Relaxed structures from a DFT study of the reaction Si-N + HF → Si-F + H-N of one molecule with one Si-N bond in hydrogenated amorphous silicon carbonitride (SiCN:H) with 39% H (modelled as Si36N22C28H54)

They can include metastable forms, forms that only their symmetry keeps from distorting, and reference structures, such as a clean host or a free molecule. Many lattices were held, and may come from another functional. Learned potentials proposed many of the starting structures, and made any amorphous part.

A cell of the film with the gas or its products, at a minimum along the reaction's path (28 C, 1 F, 55 H, 22 N and 36 Si atoms), relaxed in r2SCAN+rVV10:
142
Lattice="11.2074 -0.1609 0 -0.1613 11.5685 -0.4409 -0.002 -0.445 11.0987" pbc="T T T"
C 1.005 7.94 -0.179
C 5.546 8.312 -0.244
Si 3.74 2.11 -0.006
H 0.099 8.492 0.113
N 3.334 3.795 0.241
N 8.13 6.797 0.207
N 6.491 10.92 0.185
C 5.627 2.361 0.354
Si 4.653 6.822 0.422
Si 7.458 5.24 0.588
N 5.704 5.431 0.713
H 1.532 7.609 0.71
H 10.004 10.826 0.776
H 6.354 0.286 0.87
N 8.992 10.766 0.891
Si 2.871 10.997 0.86
H 8.553 7.279 0.996
Si 5.796 9.618 1.004
Si 4.877 3.96 1.087
N 3.206 1.159 1.341
H 5.92 1.804 1.253
H 0.648 11.228 1.443
N 4.302 10.198 1.683
H 8.709 0.67 1.775
H 3.027 8.055 1.772
H 0.395 2.142 1.91
C 3.687 7.207 1.949
F 8.328 1.559 2.04
N 7.081 9.099 2.033
C 1.434 10.703 1.994
H 1.145 9.647 2.083
H 3.076 6.33 2.188
H 9.165 4.62 2.309
C 8.075 4.728 2.27
Si 8.569 9.872 2.403
H 7.651 3.761 2.567
H 0.481 4.671 2.55
H 6.922 8.248 2.57
H 9.541 8.758 2.581
H 10.445 10.848 2.66
C 4.281 3.589 2.79
H 4.299 7.455 2.813
Si 3.51 1.89 2.95
H 3.551 4.368 3.042
H 7.77 5.471 3.019
H 5.783 1.212 3.332
Si 0.491 2.464 3.361
N 0.529 4.186 3.44
Si 4.497 10.692 3.353
H 5.064 3.624 3.548
Si 1.634 11.361 3.747
C 4.83 0.93 3.801
H 9.449 1.978 3.829
H 1.321 7.171 3.754
H 5.829 7.416 3.87
N 8.514 10.781 3.967
C 2.029 1.704 4.118
N 10.326 1.616 4.217
H 3.911 6.074 4.165
N 5.848 10.046 4.311
N 3.012 10.481 4.268
Si 10.263 -0.105 4.388
H 7.224 1.864 4.69
C 1.375 6.781 4.782
H 5.193 4.668 4.942
Si 0.588 5.072 4.92
N 0.276 11.092 4.857
H 9.461 5.713 4.956
Si 5.773 8.425 4.966
Si 7.144 11.048 5.047
Si 3.192 6.753 5.24
H 8.227 8.174 5.33
H 0.805 7.484 5.406
Si 5.041 1.253 5.617
C 6.898 1.331 5.593
C 10.08 5.097 5.62
H 9.608 4.111 5.696
C 4.072 8.345 5.791
Si 2.26 2.505 5.862
Si 3.444 10.143 5.902
N 1.587 4.119 5.969
C 7.36 7.924 5.959
H 7.351 4.547 6.063
H 7.305 6.831 6.054
C 4.071 2.622 6.45
Si 4.923 4.352 6.362
H 9.555 1.893 6.557
H 10.067 5.558 6.615
N 4.72 -0.116 6.724
H 0.218 2.131 6.895
C 6.751 4.13 6.884
C 3.713 5.774 6.854
C 7.323 10.63 6.932
Si 0.784 -0.158 7.006
C 1.172 1.644 7.144
Si 7.268 2.323 7.126
C 2.101 10.392 7.171
H 1.659 9.403 7.323
Si 2.097 4.985 7.391
Si 4.225 7.471 7.415
H 10.172 9.693 7.434
C 9.021 1.852 7.513
H 1.127 6.093 7.637
Si 7.216 8.842 7.58
C 10.367 10.754 7.649
H 7.012 4.708 7.778
Si 5.884 -0.187 8.026
N 5.705 8.102 8.052
Si 8.873 0.105 8.219
Si 4.487 2.257 8.282
H 9.562 2.457 8.251
C 6.188 1.581 8.47
H 0.729 8.758 8.741
H 10.802 10.754 8.665
Si 1.615 2.236 8.837
N 2.063 3.935 8.786
N 3.294 8.091 8.792
Si 2.988 11.002 8.78
N 4.68 3.838 8.96
C 4.794 10.567 8.983
H 6.988 6.217 9.162
H 5.598 4.075 9.324
H 9.156 8.565 9.255
C 3.168 1.297 9.356
H 8.047 4.045 9.418
Si 4.828 8.759 9.38
C 8.081 8.793 9.36
H 3.308 6.589 9.665
Si 1.861 8.586 9.68
H 0.495 2.034 9.802
Si 3.324 4.298 9.919
C 8.4 0.433 10.047
Si 7.014 1.851 10.149
Si 7.233 7.29 10.158
H 5.187 -0.395 10.302
N 2.403 10.145 10.294
C 7.948 3.511 10.373
N 3.46 5.888 10.394
H 0.67 6.6 10.38
H 9.304 0.891 10.485
Si 7.992 10.375 10.497
H 8.989 3.256 10.638

A cell of the film with the gas or its products, at a minimum along the reaction's path (28 C, 1 F, 55 H, 22 N and 36 Si atoms), relaxed in r2SCAN+rVV10:
142
Lattice="11.2074 -0.1609 0 -0.1613 11.5685 -0.4409 -0.002 -0.445 11.0987" pbc="T T T"
C 1.023 7.915 -0.154
C 5.571 8.336 -0.229
Si 3.714 2.141 0.018
N 9.611 10.445 0.034
N 6.683 10.849 0.078
N 8.121 6.813 0.176
H 0.135 8.431 0.236
N 3.335 3.83 0.259
C 5.611 2.363 0.384
Si 4.669 6.852 0.447
H 10.085 11.243 0.448
Si 7.455 5.259 0.576
N 5.707 5.449 0.749
H 1.596 7.524 0.679
H 6.704 0.233 0.831
H 8.573 7.326 0.929
Si 2.868 11.034 0.882
Si 5.876 9.664 0.987
Si 4.873 3.977 1.119
H 5.857 1.724 1.243
N 3.156 1.203 1.366
H 0.599 11.043 1.48
H 3.047 8.135 1.729
N 4.379 10.298 1.658
H 0.23 2.11 2.013
C 3.68 7.276 1.95
C 1.456 10.661 2.037
N 7.106 9.179 2.102
C 8.11 4.684 2.228
H 3.038 6.421 2.187
H 1.297 9.584 2.186
H 9.204 4.636 2.264
F 8.413 -0.007 2.394
H 7.735 3.673 2.446
H 7.014 8.262 2.537
H 9.581 9.175 2.485
H 0.5 4.676 2.582
Si 8.442 10.097 2.657
H 10.377 11.094 2.716
C 4.232 3.633 2.813
H 4.266 7.532 2.828
Si 3.46 1.934 2.975
H 3.497 4.42 3.022
H 7.763 5.338 3.038
H 5.742 1.308 3.368
Si 0.413 2.485 3.444
Si 4.513 10.754 3.357
N 0.447 4.207 3.48
H 4.987 3.682 3.598
C 4.796 0.994 3.829
H 1.284 7.181 3.752
H 5.755 7.492 3.822
C 1.983 1.732 4.141
Si 1.787 -0.189 4.204
H 9.405 2.132 4.209
H 3.876 6.112 4.172
N 5.844 10.109 4.344
N 3.025 10.523 4.273
N 8.575 10.729 4.309
N 10.302 1.698 4.43
Si 10.256 -0.041 4.537
H 7.191 1.875 4.72
C 1.336 6.807 4.786
Si 5.726 8.466 4.944
N 0.303 11.112 4.899
H 5.146 4.704 4.971
Si 0.541 5.106 4.953
H 9.418 5.752 4.989
Si 3.152 6.787 5.249
Si 7.109 11.085 5.175
H 8.168 8.184 5.296
H 0.768 7.522 5.397
C 6.857 1.364 5.632
Si 5.001 1.288 5.652
C 10.043 5.162 5.67
H 9.568 4.185 5.804
C 4.034 8.377 5.795
Si 2.217 2.536 5.893
C 7.294 7.939 5.914
Si 3.422 10.175 5.916
N 1.539 4.149 6.001
H 7.231 6.848 6.021
H 7.302 4.575 6.068
Si 4.876 4.389 6.391
C 4.027 2.657 6.475
H 9.52 1.982 6.566
H 10.049 5.669 6.642
N 4.684 -0.082 6.763
H 0.182 2.142 6.933
C 6.708 4.171 6.9
C 3.664 5.813 6.869
Si 0.78 -0.132 7.044
C 7.256 10.655 7.003
C 1.145 1.675 7.184
Si 7.224 2.368 7.152
C 2.086 10.413 7.204
Si 2.056 5.02 7.419
Si 4.177 7.51 7.427
H 1.638 9.426 7.351
H 10.118 9.736 7.381
C 8.982 1.908 7.516
Si 7.169 8.836 7.536
C 10.329 10.787 7.635
H 1.083 6.125 7.665
H 6.978 4.762 7.782
Si 5.837 -0.158 8.082
N 5.659 8.128 8.053
Si 8.842 0.156 8.206
Si 4.444 2.288 8.303
H 9.518 2.489 8.276
C 6.142 1.616 8.486
H 10.727 10.751 8.664
N 2.04 3.975 8.82
N 3.268 8.123 8.824
H 0.692 8.794 8.798
Si 2.956 11.029 8.818
Si 1.585 2.275 8.873
N 4.656 3.874 8.964
C 4.757 10.599 9.041
H 9.14 8.422 9.056
H 6.892 6.167 9.173
C 8.084 8.699 9.2
H 5.576 4.099 9.329
C 3.134 1.328 9.386
H 7.997 4.055 9.399
Si 4.815 8.785 9.402
H 3.312 6.628 9.696
Si 1.839 8.612 9.721
H 0.465 2.078 9.839
Si 3.316 4.335 9.939
C 8.369 0.476 10.014
Si 6.984 1.861 10.147
Si 7.212 7.277 10.103
N 2.368 10.175 10.33
Si 8.131 10.299 10.272
H 5.167 -0.377 10.368
C 7.916 3.527 10.36
N 3.481 5.921 10.414
H 0.662 6.61 10.364
H 9.284 0.899 10.464
H 8.964 3.276 10.6
H 10.286 9.386 10.697

A cell of the film after the reaction (28 C, 1 F, 55 H, 22 N and 36 Si atoms), relaxed in r2SCAN+rVV10:
142
Lattice="11.2074 -0.1609 0 -0.1613 11.5685 -0.4409 -0.002 -0.445 11.0987" pbc="T T T"
H 10.279 9.825 -0.365
C 1.017 7.902 -0.157
C 5.567 8.321 -0.231
Si 3.71 2.127 0.015
N 9.595 10.443 0.056
N 6.674 10.837 0.075
N 8.118 6.8 0.176
H 0.134 8.422 0.238
N 3.331 3.815 0.256
C 5.607 2.35 0.382
Si 4.665 6.838 0.445
H 10.064 11.247 0.463
Si 7.45 5.245 0.576
N 5.703 5.435 0.747
H 1.593 7.507 0.672
H 6.696 0.219 0.833
H 8.571 7.311 0.93
Si 2.863 11.02 0.88
Si 5.871 9.65 0.985
Si 4.868 3.963 1.117
H 5.853 1.711 1.241
N 3.152 1.188 1.364
H 0.593 11.024 1.478
H 3.039 8.118 1.726
N 4.374 10.283 1.657
C 3.676 7.262 1.948
H 0.226 2.093 2.012
C 1.452 10.645 2.035
N 7.101 9.164 2.099
C 8.104 4.671 2.229
H 3.038 6.405 2.188
H 1.298 9.568 2.186
H 9.198 4.621 2.265
F 8.378 -0.012 2.409
H 7.728 3.66 2.449
H 7.015 8.242 2.524
H 9.574 9.162 2.486
H 0.499 4.659 2.577
Si 8.435 10.085 2.655
H 10.365 11.085 2.709
C 4.229 3.619 2.811
H 4.263 7.521 2.825
Si 3.457 1.92 2.972
H 3.493 4.406 3.021
H 7.758 5.327 3.038
H 5.742 1.293 3.365
Si 0.41 2.47 3.443
Si 4.51 10.74 3.354
N 0.445 4.192 3.476
H 4.984 3.667 3.595
H 1.285 7.166 3.746
C 4.795 0.98 3.826
H 5.754 7.478 3.821
Si 1.623 11.365 3.761
C 1.981 1.717 4.138
H 9.403 2.122 4.214
H 3.878 6.099 4.17
N 5.842 10.096 4.342
N 3.022 10.509 4.271
N 8.572 10.714 4.31
N 10.3 1.684 4.431
Si 10.25 -0.054 4.535
H 7.189 1.861 4.718
C 1.337 6.793 4.78
Si 0.54 5.092 4.949
Si 5.725 8.453 4.942
N 0.298 11.097 4.895
H 5.144 4.689 4.968
H 9.418 5.741 4.983
Si 3.152 6.773 5.246
Si 7.107 11.071 5.174
H 8.167 8.172 5.296
H 0.768 7.508 5.39
Si 4.998 1.274 5.649
C 6.855 1.351 5.631
C 10.043 5.152 5.666
H 9.566 4.176 5.804
C 4.033 8.364 5.793
Si 2.215 2.521 5.89
C 7.293 7.927 5.914
Si 3.419 10.162 5.913
N 1.537 4.135 5.997
H 7.23 6.836 6.02
H 7.299 4.561 6.067
Si 4.874 4.375 6.389
C 4.024 2.643 6.473
H 9.519 1.969 6.567
H 10.05 5.662 6.636
N 4.682 -0.096 6.761
H 0.179 2.128 6.929
C 6.705 4.158 6.898
C 3.662 5.799 6.866
Si 0.776 -0.146 7.04
C 7.254 10.642 7.003
C 1.142 1.661 7.18
Si 7.221 2.355 7.151
C 2.083 10.399 7.2
H 1.635 9.412 7.347
Si 2.054 5.006 7.416
Si 4.176 7.496 7.424
H 10.117 9.722 7.388
C 8.979 1.895 7.516
Si 7.168 8.823 7.536
C 10.326 10.774 7.634
H 1.081 6.111 7.661
H 6.975 4.749 7.78
Si 5.833 -0.171 8.08
N 5.657 8.114 8.052
Si 8.839 0.143 8.205
Si 4.441 2.274 8.3
H 9.514 2.476 8.277
C 6.139 1.602 8.485
H 10.728 10.745 8.663
N 2.036 3.961 8.816
N 3.265 8.108 8.821
H 0.69 8.779 8.793
Si 2.952 11.015 8.816
Si 1.581 2.26 8.869
N 4.652 3.861 8.962
C 4.752 10.585 9.039
H 9.139 8.413 9.06
H 6.893 6.155 9.171
C 8.083 8.689 9.203
H 5.573 4.085 9.327
C 3.13 1.314 9.383
H 7.994 4.042 9.399
Si 4.812 8.771 9.399
H 3.308 6.614 9.693
Si 1.836 8.598 9.717
H 0.461 2.064 9.836
Si 3.312 4.321 9.937
C 8.366 0.463 10.013
Si 6.98 1.848 10.146
Si 7.21 7.265 10.104
N 2.362 10.161 10.327
Si 8.124 10.289 10.274
H 5.162 -0.391 10.365
C 7.913 3.514 10.359
N 3.476 5.906 10.412
H 0.649 6.601 10.36
H 9.281 0.888 10.462
H 8.96 3.263 10.6

A cell of the film with the gas or its products, at a minimum along the reaction's path (28 C, 1 F, 55 H, 22 N and 36 Si atoms), relaxed in r2SCAN+rVV10:
142
Lattice="11.5693 0.2679 -0.4327 0.2692 11.4984 0.0281 -0.4302 0.0328 11.6362" pbc="T T T"
C 7.879 11.114 0.082
Si 8.822 1.03 0.285
H 8.281 3.445 0.256
C 5.354 6.939 0.256
N 4.972 3.022 0.37
H 0.383 3.483 0.564
H 3.559 9.736 0.632
H 11.412 8.495 0.701
C 0.183 2.435 0.76
Si 3.434 3.711 0.941
C 8.026 2.639 0.963
H 0.728 5.335 0.987
Si 3.668 6.828 1.034
H 6.131 6.874 1.026
H 11.019 2.715 1.131
C 0.729 8.872 1.085
H 4.777 10.855 1.063
C 5.051 0.289 1.217
Si 1.775 1.547 1.169
Si 0.354 10.705 1.163
C 10.174 0.328 1.52
Si 6.287 3.12 1.533
Si 6.984 11.064 1.79
N 1.791 11.454 1.812
H 10.72 1.218 1.861
H 8.594 2.889 1.878
H 6.44 4.553 1.907
C 3.384 5.24 1.944
C 2.91 2.443 2.255
H 4.072 8.956 2.263
H 4.313 5.12 2.529
H 11.562 6.912 2.461
C 3.476 8.055 2.451
Si 4.319 1.283 2.587
Si 1.663 8.47 2.673
N 6.285 9.817 2.83
N 7.794 0.404 2.933
N 5.727 2.249 2.951
H 6.884 9.037 3.106
Si 9.691 11.305 3.199
H 9.646 9.818 3.28
Si 2.131 5.508 3.413
C 0.931 6.928 3.38
Si 2.121 11.355 3.494
H 5.646 6.788 3.624
N 1.464 9.798 3.781
C 3.654 0.11 3.892
Si 2.093 2.685 3.894
N 1.153 4.139 3.904
Si 6.883 1.465 3.973
Si 4.31 7.344 4.006
N 1.046 1.287 4.111
H 7.321 3.641 4.249
Si 5.347 10.403 4.226
H 0.702 7.075 4.446
N 7.737 2.79 4.627
N 3.359 5.941 4.627
N 10.27 0.277 4.728
H 10.777 5.765 4.667
H 1.221 9.499 4.713
Si 11.38 1.624 4.872
N 10.508 3.127 4.89
H 5.459 4.427 4.963
C 5.916 0.406 5.145
C 4.753 8.821 5.144
Si -0.011 4.262 5.242
H 9.556 8.646 5.288
Si 4.167 1.091 5.45
C 3.231 2.801 5.429
Si 4.074 4.56 5.486
H 8.565 5.621 5.505
H 3.875 9.113 5.74
H 8.362 9.887 5.722
Si 8.965 3.17 5.764
H 5.519 8.476 5.857
C 9.299 9.406 6.032
H 6.515 0.249 6.05
H 0.855 8.636 6.237
H 1.522 10.305 6.187
Si 10.659 10.674 6.189
C 8.663 4.916 6.338
N 0.931 4.25 6.7
C 0.825 9.628 6.703
N 0.745 1.488 6.777
N 3.83 0.317 6.944
Si 1.91 2.825 6.866
H 7.723 4.942 6.905
H 1.411 5.127 6.904
H 9.461 5.286 6.992
H 9.132 8.888 6.979
H 4.567 10.91 7.019
N 8.538 2.143 7.16
N 4.085 4.967 7.164
H 7.584 2.5 7.314
F 11.291 7.493 7.349
H 4.149 5.946 7.425
H 7.236 10.993 7.918
C 10.636 11.54 7.885
H 5.511 2.946 8.01
Si 0.336 0.88 8.327
H 2.913 8.702 8.251
Si 1.704 9.572 8.342
Si 8.813 0.958 8.393
Si 4.319 3.772 8.389
Si 3.306 0.817 8.488
C 2.82 2.65 8.481
H 0.027 7.751 8.564
N 7.76 11.362 8.708
C 2.056 11.305 8.877
H -0.014 5.334 9.019
H 9.273 8.637 9.138
H 5.587 1.122 9.313
Si 10.905 10.384 9.392
N 0.194 2.189 9.521
C 11.221 5.739 9.618
N 0.613 8.871 9.588
H 4.618 4.463 9.658
H 10.616 6.65 9.662
C 4.676 0.718 9.762
H 6.672 9.299 9.827
H 10.562 4.896 9.86
C 9.415 9.385 9.935
H 5.163 11.154 9.982
Si 1.787 2.715 10.052
H 8.533 2.681 10.073
Si 7.785 10.258 10.088
C 9.002 1.689 10.157
Si 10.804 1.838 10.422
H 3.559 9.453 10.572
Si 1.917 11.282 10.704
H 9.682 8.821 10.835
N 2 4.071 11.141
C 0.056 11.287 11.06
H 6.351 0.198 11.217
C 2.32 1.386 11.246
H 5.077 6.154 11.179
Si 1.355 8.508 11.194
Si 1.002 5.484 11.309
C 2.745 9.716 11.257
Si 4.156 1.407 11.424
N 1.97 6.917 11.416
H 5.058 7.919 11.361

A cell of the film after the reaction (28 C, 1 F, 55 H, 22 N and 36 Si atoms), relaxed in r2SCAN+rVV10:
142
Lattice="11.5693 0.2679 -0.4327 0.2692 11.4984 0.0281 -0.4302 0.0328 11.6362" pbc="T T T"
C 7.841 11.128 0.079
H 8.259 3.434 0.235
Si 8.805 1.018 0.287
C 5.331 6.924 0.299
N 4.93 2.991 0.359
H 0.393 3.411 0.529
H 3.638 9.733 0.56
H 0.467 5.3 0.733
C 0.177 2.373 0.758
H 11.399 8.481 0.836
C 8.005 2.634 0.948
Si 3.399 3.682 0.95
H 11.011 2.688 1.124
Si 3.654 6.791 1.096
H 6.116 6.875 1.06
H 4.746 10.83 1.117
C 5.024 0.266 1.244
Si 1.763 1.475 1.168
Si 0.351 10.672 1.191
C 0.718 8.859 1.252
C 10.165 0.315 1.517
Si 6.259 3.111 1.506
Si 6.967 11.055 1.784
H 10.703 1.206 1.865
H 8.564 2.898 1.864
H 6.406 4.549 1.859
N 1.782 11.402 1.857
C 3.373 5.194 1.976
C 2.889 2.4 2.247
H 4.064 8.93 2.29
H 11.577 6.91 2.531
C 3.477 8.028 2.506
Si 4.312 1.269 2.607
H 4.294 5.036 2.564
Si 1.676 8.463 2.807
N 6.296 9.805 2.828
N 7.789 0.407 2.912
N 5.717 2.255 2.94
H 6.896 9.024 3.098
Si 9.675 11.29 3.19
H 9.62 9.802 3.278
Si 2.144 5.484 3.448
C 0.947 6.899 3.462
Si 2.139 11.338 3.537
H 5.662 6.715 3.594
C 3.668 0.101 3.932
Si 6.885 1.472 3.947
Si 2.083 2.661 3.891
N 1.147 4.116 3.903
N 1.555 9.781 3.947
Si 4.358 7.31 4.024
N 1.038 1.271 4.119
H 7.331 3.647 4.232
Si 5.375 10.389 4.24
H 0.719 6.996 4.533
N 7.736 2.792 4.613
N 3.386 5.916 4.647
H 10.759 5.726 4.661
N 10.516 11.751 4.762
Si 11.37 1.59 4.874
N 10.5 3.099 4.896
H 1.784 9.515 4.9
H 5.479 4.392 5.02
C 5.944 0.411 5.125
Si -0.02 4.227 5.229
C 4.902 8.767 5.153
H 9.167 8.741 5.336
C 3.23 2.79 5.426
Si 4.21 1.111 5.462
Si 4.085 4.537 5.514
H 8.559 5.607 5.489
H 8.083 10.106 5.635
H 5.777 8.412 5.722
Si 8.956 3.154 5.761
H 0.576 8.653 5.921
H 4.134 9.006 5.898
H 6.561 0.289 6.022
C 8.954 9.568 6.023
Si 10.474 10.651 6.195
C 8.649 4.906 6.326
H 2.693 10.243 6.372
N 0.93 4.232 6.684
N 0.734 1.462 6.774
H 1.494 5.078 6.8
C 0.355 9.192 6.849
Si 1.904 2.801 6.867
H 7.706 4.935 6.886
N 4.053 0.461 7.032
H 9.443 5.273 6.987
H 8.682 9.134 6.991
H 11.474 8.702 7.07
N 8.528 2.135 7.16
N 4.062 4.972 7.182
H 4.927 11.146 7.161
H 7.568 2.482 7.304
H 4.063 5.962 7.41
Si 1.971 9.825 7.591
H 7.192 11.036 7.899
C 10.596 11.501 7.896
F 2.855 8.561 8.108
Si 0.304 0.836 8.313
H 5.515 3.078 8.285
Si 8.789 0.951 8.404
Si 3.32 0.855 8.511
C 2.792 2.665 8.502
Si 4.25 3.851 8.482
N 7.704 11.394 8.701
H 0.486 5.892 8.802
C 2.055 11.263 8.771
H 11.09 4.85 9.024
H 9.161 8.629 9.15
H 5.574 1.073 9.362
H 10.65 6.515 9.42
H 0.204 7.895 9.352
Si 10.845 10.319 9.423
N 0.171 2.126 9.523
H 4.371 4.639 9.721
C -0.071 5.573 9.691
C 4.652 0.692 9.803
H 6.54 9.364 9.808
N 0.437 8.737 9.865
C 9.29 9.388 9.94
H 5.088 11.116 10.009
Si 1.756 2.665 10.065
H 8.568 2.677 10.089
Si 7.686 10.282 10.076
C 8.993 1.665 10.165
Si 10.794 1.767 10.43
H 3.431 9.269 10.491
Si 1.901 11.174 10.613
H 9.555 8.83 10.846
C 0.05 11.212 11.061
H 6.323 0.248 11.242
C 2.282 1.297 11.223
N 1.956 4.027 11.155
Si 0.986 5.469 11.218
H 5.061 6.14 11.222
C 2.721 9.642 11.236
Si 4.117 1.364 11.445
H 5.011 7.903 11.397
Si 1.31 8.471 11.352
N 1.932 6.876 11.524

A cell of the film after the gas was taken out (28 C, 54 H, 22 N and 36 Si atoms), relaxed in r2SCAN+rVV10:
140
Lattice="11.5693 0.2679 -0.4327 0.2692 11.4984 0.0281 -0.4302 0.0328 11.6362" pbc="T T T"
C 7.862 11.114 0.104
Si 8.806 1.03 0.302
H 8.26 3.444 0.267
C 5.366 6.941 0.324
N 4.95 3.033 0.383
H 0.386 3.506 0.556
H 0.481 5.406 0.593
H 11.409 8.502 0.712
H 3.554 9.786 0.695
C 0.173 2.461 0.767
Si 3.403 3.722 0.937
C 8.004 2.641 0.976
H 11.008 2.751 1.137
Si 3.665 6.833 1.072
H 6.135 6.867 1.1
C 0.722 8.884 1.117
H 4.773 10.865 1.069
C 5.04 0.301 1.228
Si 1.755 1.553 1.18
Si 0.34 10.715 1.185
C 10.158 0.336 1.543
Si 6.265 3.125 1.547
Si 6.968 11.07 1.806
N 1.775 11.463 1.834
H 10.699 1.231 1.881
H 8.572 2.893 1.89
H 6.42 4.557 1.925
C 3.35 5.239 1.956
C 2.892 2.448 2.263
H 4.052 8.957 2.302
H 11.549 6.902 2.419
C 3.456 8.055 2.487
Si 4.301 1.288 2.597
H 4.266 5.088 2.553
Si 1.643 8.472 2.701
N 6.266 9.819 2.841
N 7.778 0.406 2.955
N 5.708 2.254 2.968
H 6.857 9.03 3.106
Si 9.672 11.298 3.217
H 9.617 9.81 3.284
Si 2.103 5.503 3.423
C 0.899 6.918 3.375
Si 2.105 11.354 3.513
H 5.618 6.775 3.661
N 1.448 9.799 3.812
C 3.639 0.11 3.902
Si 2.073 2.678 3.9
N 1.125 4.129 3.9
Si 6.862 1.467 3.989
Si 4.285 7.341 4.036
N 1.027 1.282 4.13
Si 5.33 10.402 4.239
H 7.309 3.645 4.265
H 0.63 7.049 4.433
N 3.324 5.934 4.644
N 7.711 2.791 4.653
H 10.748 5.733 4.67
H 1.16 9.515 4.736
N 10.529 11.741 4.784
Si 11.363 1.598 4.893
N 10.485 3.099 4.905
H 5.434 4.432 4.974
C 5.899 0.403 5.159
Si -0.034 4.23 5.236
H 9.542 8.658 5.243
C 4.735 8.822 5.167
C 3.213 2.793 5.436
Si 4.15 1.084 5.461
Si 4.049 4.553 5.497
H 8.588 5.617 5.579
Si 8.946 3.145 5.787
H 3.856 9.119 5.759
H 5.499 8.483 5.884
H 8.34 9.761 5.934
H 6.501 0.242 6.061
C 9.337 9.328 6.084
H 1.53 10.15 6.226
Si 10.653 10.644 6.224
H 0.79 8.529 6.319
C 8.671 4.887 6.391
N 0.923 4.225 6.683
N 0.725 1.461 6.794
H 1.48 5.072 6.811
C 0.79 9.536 6.761
Si 1.892 2.793 6.869
N 3.802 0.306 6.95
H 7.736 4.917 6.965
H 9.313 8.722 6.995
H 4.496 10.878 7.009
H 9.482 5.21 7.055
N 8.516 2.106 7.168
N 4.054 4.958 7.177
H 7.555 2.448 7.311
H 4.178 5.93 7.441
C 10.624 11.515 7.913
H 5.485 2.917 7.965
H 7.166 11.023 7.962
Si 0.322 0.855 8.349
H 2.885 8.666 8.31
Si 8.801 0.935 8.414
Si 4.306 3.744 8.382
Si 1.663 9.522 8.41
Si 3.286 0.798 8.499
C 2.803 2.634 8.482
H 0.726 6.037 8.712
N 7.746 11.344 8.732
H 11.192 5.033 8.827
C 2.044 11.282 8.894
H 10.878 6.745 9.225
H 9.268 8.634 9.181
H 5.568 1.133 9.324
Si 10.901 10.37 9.438
N 0.176 2.185 9.526
C 0.086 5.717 9.539
H 4.642 4.413 9.654
N 0.615 8.903 9.677
C 4.661 0.722 9.774
H 6.651 9.291 9.86
C 9.399 9.383 9.977
H 5.159 11.162 10
Si 1.773 2.712 10.052
H 8.502 2.67 10.078
Si 7.768 10.248 10.116
C 8.986 1.685 10.172
Si 10.786 1.85 10.439
H 3.571 9.48 10.641
Si 1.901 11.284 10.724
H 9.661 8.818 10.878
N 1.993 4.09 11.116
Si 1.045 5.549 11.112
C 0.038 11.306 11.088
H 6.336 0.198 11.236
H 5.095 6.162 11.24
Si 1.364 8.536 11.238
C 2.302 1.396 11.257
C 2.751 9.746 11.317
Si 4.139 1.416 11.435
N 2.002 6.948 11.443
H 5.076 7.925 11.437
